Relaxed surfaces of Sb2Te3Sn (P3m1)

Miller indices refer to the conventional cell with roughly a = 4.3 Å, c = 35.6 Å. A slab's termination, or an adsorbate's site, needn't be the most stable one. Unless it was free, the lattice is the bulk crystal's, which may come from another functional.

A (0001) slab (6 Sb, 3 Sn and 9 Te atoms), relaxed in r2SCAN+rVV10 with the first 12 atoms held:
18
Lattice="4.3541 0 0 -2.177 3.7707 0 0 0 46.5803" pbc="T T F"
Sn 0 0 12.613
Te 0 2.514 14.514
Sn 2.177 1.257 16.406
Te 0 0 18.264
Sb 0 2.514 20.233
Te 2.177 1.257 21.889
Sb 0 0 24.418
Sb 0 2.514 25.926
Te 2.177 1.257 28.455
Sb 0 0 30.116
Te 0 2.514 32.078
Sn 2.177 1.257 33.953
Te 0 0 7.151
Sb 0 2.514 8.782
Te 2.177 1.257 10.759
Te 0 0 35.822
Sb 0 2.514 37.796
Te 2.177 1.257 39.432

A (11-20) slab (30 Sb, 15 Sn and 45 Te atoms), relaxed in r2SCAN+rVV10 with the first 18 atoms held:
90
Lattice="7.5415 0 0 0 35.2013 0 0 0 22.9881" pbc="T T F"
Sb 3.771 -0.003 11.494
Sb 6.285 1.506 11.494
Te 1.257 4.035 11.494
Sb 3.771 5.696 11.494
Te 6.285 7.657 11.494
Sn 1.257 9.533 11.494
Te 3.771 11.403 11.494
Sb 6.285 13.371 11.494
Te 1.257 15.02 11.494
Te 3.771 17.921 11.494
Sb 6.285 19.567 11.494
Te 1.257 21.541 11.494
Sn 3.771 23.394 11.494
Te 6.285 25.295 11.494
Sn 1.257 27.188 11.494
Te 3.771 29.045 11.494
Sb 6.285 31.014 11.494
Te 1.257 32.67 11.494
Sn 1.335 9.572 7.13
Te 6.301 25.365 7.146
Te 1.208 4.143 7.165
Te 6.286 7.668 7.2
Te 3.793 11.309 7.218
Te 1.35 14.916 7.209
Te 3.684 17.995 7.228
Te 1.237 21.62 7.194
Sn 3.609 23.309 7.152
Sn 1.318 27.188 7.171
Te 3.791 29.014 7.209
Te 1.314 32.562 7.173
Sb 3.586 5.556 7.3
Sb 6.494 31.143 7.315
Sb 6.547 13.467 7.361
Sb 6.006 19.453 7.364
Sb 6.136 1.622 7.497
Sb 3.905 35.129 7.497
Sn 5.044 9.486 9.141
Sn 7.495 23.5 9.136
Sn 5.068 27.155 9.148
Sb 7.445 5.808 9.184
Te 2.453 7.676 9.233
Te 0.072 11.363 9.205
Te 4.956 21.579 9.217
Te 2.531 25.29 9.219
Te 0.082 29.026 9.226
Sb 2.62 30.9 9.218
Te 4.993 3.955 9.289
Sb 2.618 13.27 9.283
Sb 2.414 19.672 9.293
Te 5.07 32.742 9.303
Sb 2.48 1.545 9.392
Te 5.105 14.98 9.357
Te 7.477 17.96 9.358
Sb 0.028 35.191 9.379
Sb 2.48 1.545 13.597
Te 5.105 14.98 13.631
Te 7.477 17.96 13.63
Sb 0.028 35.191 13.609
Te 4.993 3.955 13.699
Sb 2.618 13.27 13.705
Sb 2.414 19.672 13.695
Te 5.07 32.742 13.685
Sb 7.445 5.808 13.805
Te 2.453 7.676 13.755
Sn 5.044 9.486 13.847
Te 0.072 11.363 13.783
Te 4.956 21.579 13.771
Te 2.531 25.29 13.769
Sn 5.068 27.155 13.84
Te 0.082 29.026 13.762
Sb 2.62 30.9 13.77
Sn 7.495 23.5 13.852
Sb 6.136 1.622 15.491
Sb 3.905 35.129 15.491
Sb 6.547 13.467 15.627
Sb 6.006 19.453 15.624
Sb 3.586 5.556 15.689
Sb 6.494 31.143 15.673
Te 1.208 4.143 15.823
Te 6.286 7.668 15.788
Te 3.793 11.309 15.77
Te 1.35 14.916 15.779
Te 3.684 17.995 15.76
Te 1.237 21.62 15.794
Sn 3.609 23.309 15.836
Te 6.301 25.365 15.842
Sn 1.318 27.188 15.817
Te 3.791 29.014 15.779
Te 1.314 32.562 15.816
Sn 1.335 9.572 15.858

A (0001) slab (6 Sb, 3 Sn and 9 Te atoms), relaxed in r2SCAN+rVV10 with the first 12 atoms held:
18
Lattice="4.3541 0 0 -2.177 3.7707 0 0 0 46.9527" pbc="T T F"
Sb 0 0 12.838
Te 0 2.514 14.8
Sn 2.177 1.257 16.676
Te 0 0 18.545
Sb 0 2.514 20.514
Te 2.177 1.257 22.163
Te 0 0 25.064
Sb 0 2.514 26.709
Te 2.177 1.257 28.684
Sn 0 0 30.536
Te 0 2.514 32.437
Sn 2.177 1.257 34.33
Sb 0 0 7.12
Sb 0 2.514 8.628
Te 2.177 1.257 11.188
Te 0 0 36.17
Sb 0 2.514 38.16
Te 2.177 1.257 39.784

A (01-16) slab (24 Sb, 12 Sn and 36 Te atoms), relaxed in r2SCAN+rVV10 with the first 36 atoms held:
72
Lattice="4.3541 0 0 0 41.8449 0 0 0 24.3074" pbc="T T F"
Te 2.177 17.115 10.312
Te 0 0.676 10.418
Sb 0 19.178 10.48
Te 2.177 21.519 10.469
Sn 0 23.757 10.525
Sb 0 37.765 10.487
Sb 2.177 2.753 10.578
Te 0 5.083 10.575
Sn 2.177 7.34 10.618
Te 2.177 26.036 10.555
Sn 0 28.308 10.589
Te 2.177 30.55 10.642
Sb 0 32.886 10.635
Te 0 9.592 10.664
Sb 2.177 11.928 10.657
Sb 2.177 39.714 10.729
Te 0 13.994 10.823
Te 2.177 34.959 10.796
Te 0 19.153 13.484
Te 2.177 2.715 13.59
Te 0 23.558 13.641
Sb 0 4.792 13.75
Te 2.177 7.121 13.747
Sb 2.177 21.217 13.652
Sn 2.177 25.796 13.697
Te 0 28.074 13.727
Sb 2.177 39.804 13.659
Sn 0 9.379 13.79
Te 2.177 11.631 13.836
Sb 0 13.967 13.829
Sn 2.177 30.346 13.761
Te 0 32.589 13.814
Sb 2.177 34.924 13.807
Sb 0 41.752 13.901
Te 2.177 16.033 13.995
Te 0 36.997 13.969
Te 0 14.97 7.22
Te 0 19.406 7.342
Te 2.177 40.401 7.264
Sb 2.177 16.843 7.429
Sb 0 0.446 7.506
Te 2.177 3.005 7.548
Sn 2.177 21.405 7.487
Te 0 23.932 7.532
Sn 0 5.086 7.587
Sn 2.177 26.035 7.583
Te 0 28.432 7.571
Sb 2.177 35.589 7.618
Te 2.177 7.526 7.657
Sb 0 9.752 7.719
Sb 2.177 30.638 7.724
Te 0 32.782 7.745
Sb 0 37.484 7.659
Te 2.177 11.88 7.779
Te 2.177 21.297 16.542
Sb 0 23.425 16.549
Te 0 4.868 16.626
Sb 0 0.201 16.721
Sb 2.177 2.108 16.705
Sb 2.177 7.027 16.695
Te 2.177 25.669 16.702
Sn 0 28.045 16.705
Te 2.177 30.179 16.749
Te 0 9.194 16.758
Sn 2.177 11.703 16.816
Sn 0 32.657 16.808
Sb 2.177 16.278 16.875
Te 2.177 34.699 16.873
Sb 0 37.253 16.885
Te 0 13.718 16.973
Te 0 18.157 17.093
Te 2.177 39.14 17.125

A (01-13) slab (18 Sb, 9 Sn and 27 Te atoms), relaxed in r2SCAN+rVV10 with the first 20 atoms held:
54
Lattice="4.3541 0 0 -2.177 36.9743 0 0 0 24.6267" pbc="T T F"
Te 2.177 35.334 10.307
Sb 2.177 1.151 10.73
Te 0 13.163 10.83
Sn 2.177 25.733 10.752
Sb 2.177 15.422 11.425
Te 0 27.927 11.367
Sb 0 2.972 11.465
Te 2.177 5.764 11.888
Sn 2.177 30.114 11.984
Te 0 17.376 12.117
Te 2.177 20.523 12.426
Sb 0 7.73 12.576
Te 0 32.267 12.612
Sb 0 22.474 13.119
Te 2.177 9.982 13.173
Sb 2.177 34.526 13.207
Te 2.177 24.739 13.712
Sn 0 12.152 13.796
Te 0 36.487 13.897
Sb 0 2.305 14.32
Sn 0 24.716 7.314
Te 2.177 11.821 7.38
Sb 2.177 36.499 7.519
Te 2.177 26.686 7.733
Sb 2.177 1.398 7.87
Sb 0 13.883 8.044
Te 0 4.463 8.504
Te 2.177 16.048 8.682
Sn 0 29.065 8.662
Sb 2.177 6.326 8.93
Te 0 19.261 8.887
Te 2.177 31.166 8.946
Sb 2.177 21.02 9.579
Sb 0 33.399 9.637
Te 0 8.693 9.798
Te 0 23.71 10.02
Sn 2.177 10.861 10.065
Te 2.177 14.176 14.488
Sn 0 27.057 14.589
Sb 2.177 4.175 14.724
Te 2.177 29.198 14.937
Sb 0 16.858 14.971
Sn 0 31.428 15.535
Te 0 6.902 15.68
Te 2.177 18.612 15.66
Te 0 21.778 15.831
Sb 2.177 8.833 15.869
Te 2.177 33.536 15.978
Sb 2.177 23.975 16.488
Te 0 11.286 16.814
Sb 0 35.944 16.781
Sn 2.177 13.247 17.223
Te 0 0.808 17.303
Te 0 25.95 17.255

A (01-13) slab (18 Sb, 9 Sn and 27 Te atoms), relaxed in r2SCAN+rVV10 with the first 20 atoms held:
54
Lattice="4.3541 0 0 -2.177 36.9743 0 0 0 24.6267" pbc="T T F"
Te 2.177 35.334 10.307
Sb 2.177 1.151 10.73
Te 0 13.163 10.83
Sn 2.177 25.733 10.752
Sb 2.177 15.422 11.425
Te 0 27.927 11.367
Sb 0 2.972 11.465
Te 2.177 5.764 11.888
Sn 2.177 30.114 11.984
Te 0 17.376 12.117
Te 2.177 20.523 12.426
Sb 0 7.73 12.576
Te 0 32.267 12.612
Sb 0 22.474 13.119
Te 2.177 9.982 13.173
Sb 2.177 34.526 13.207
Te 2.177 24.739 13.712
Sn 0 12.152 13.796
Te 0 36.487 13.897
Sb 0 2.305 14.32
Sn 0 24.712 7.314
Te 2.177 11.826 7.376
Sb 2.177 36.494 7.561
Te 2.177 26.688 7.732
Sb 2.177 1.412 7.882
Sb 0 13.883 8.05
Te 0 4.492 8.426
Te 2.177 16.051 8.682
Sn 0 29.055 8.663
Sb 2.177 6.33 8.915
Te 0 19.248 8.895
Te 2.177 31.169 8.948
Sb 2.177 21.013 9.577
Sb 0 33.384 9.614
Te 0 8.698 9.792
Te 0 23.709 10.017
Sn 2.177 10.853 10.062
Te 2.177 14.179 14.487
Sn 0 27.055 14.584
Sb 2.177 4.179 14.719
Te 2.177 29.196 14.933
Sb 0 16.865 14.97
Sn 0 31.42 15.523
Te 0 6.899 15.666
Te 2.177 18.623 15.653
Te 0 21.786 15.833
Sb 2.177 8.832 15.863
Te 2.177 33.535 15.959
Sb 2.177 23.983 16.489
Te 0 11.287 16.811
Sb 0 35.947 16.778
Sn 2.177 13.249 17.221
Te 0 25.959 17.255
Te 0 0.777 17.377
